Li2AgNbO4 (P-6m2)

This crystal was derived from Na2CuNbO4 (P-6m2; itself a randomly generated crystal) by replacing Na by Li, then replacing Cu by Ag.

VASP relaxed the cell in PBEsol, with PBE PAW potentials (Li_sv, O, Nb_sv, Ag), a 520 eV cutoff, Gaussian smearing of 0.1 eV. A copy was also relaxed with the machine-learned potential MACE-MPA-0.

Computing times, on virtual CPUs of a shared server
Method | k-points | One run
PBEsol (VASP) | 13×13×4 | 2.3 min on 1 CPU
MACE-MPA-0 | n/a | under 1 s on 1 CPU
One run is the wall time to compute the 8-atom cell from scratch, at fixed geometry with those k-points, plus any analysis of its bands, orbitals and charges, which differs between methods.

A machine-learned potential finds that this structure, once disturbed, distorts and gains at least 157 meV per atom. The density of states is a broadened average over interpolated bands, and can be 20% or more from the value at the Fermi level itself.

The crystal is hexagonal (P-6m2). Its primitive cell in extended XYZ format, in Å:
8
Lattice="3.5044 0 0 -1.7522 3.0349 0 0 0 9.5655" pbc="T T T"
O 1.752 1.012 4.783
O 0 0 7.671
O 0 2.023 0
O 0 0 1.894
Li 0 2.023 2.428
Li 0 2.023 7.138
Ag 0 0 4.783
Nb 0 0 0

Formation energy (eV/atom): PBEsol gives −1.645, MACE-MPA-0 gives −1.672
Volume per atom (Å³): PBEsol gives 12.72, MACE-MPA-0 gives 13.27
Density of states at E_F (states/eV per atom): PBEsol gives 0.19

It has no band gap in PBEsol, and the states at the Fermi level are mainly Nb d, O p and Ag d.

At 0 K, MACE-MPA-0 finds it unstable, with imaginary vibration at the zone centre (down to 67i cm⁻¹).